Relaxed structures from a DFT study of gaseous GeMe2F; name: fluorodimethylgermanium

They can include metastable forms and fragments. An ion may have rearranged or come apart. Learned potentials proposed many of the starting structures.

The neutral form of GeMe2F (2 C, 1 F, 1 Ge and 6 H atoms, doublet), relaxed in ωB97X-D3(BJ):
10
pbc="F F F"
Ge 0.342 -0.43 0.746
C 1.155 -0.568 -1.031
H 1.185 0.432 -1.471
H 2.171 -0.957 -0.959
H 0.562 -1.227 -1.667
C -1.441 0.379 0.707
H -1.36 1.359 0.231
H -1.827 0.503 1.719
H -2.127 -0.247 0.134
F 1.339 0.756 1.591

The cation of GeMe2F (2 C, 1 F, 1 Ge and 6 H atoms, charge +1, singlet), relaxed in ωB97X-D3(BJ):
10
pbc="F F F"
Ge 0.22 0.221 0.324
C 1.411 -0.437 -1
H 1.971 0.414 -1.4
H 2.118 -1.114 -0.511
H 0.868 -0.951 -1.792
C -1.651 0.198 0.647
H -1.993 1.235 0.711
H -1.819 -0.28 1.616
H -2.176 -0.335 -0.145
F 1.051 1.047 1.549

The anion of GeMe2F (2 C, 1 F, 1 Ge and 6 H atoms, charge -1, singlet), relaxed in ωB97X-D3(BJ):
10
pbc="F F F"
Ge 0.409 -0.604 1.017
C 0.855 -0.794 -0.956
H 0.911 0.192 -1.432
H 1.811 -1.31 -1.101
H 0.073 -1.382 -1.455
C -1.189 0.61 0.701
H -0.909 1.448 0.051
H -1.58 1.009 1.643
H -1.993 0.041 0.213
F 1.612 0.789 1.32
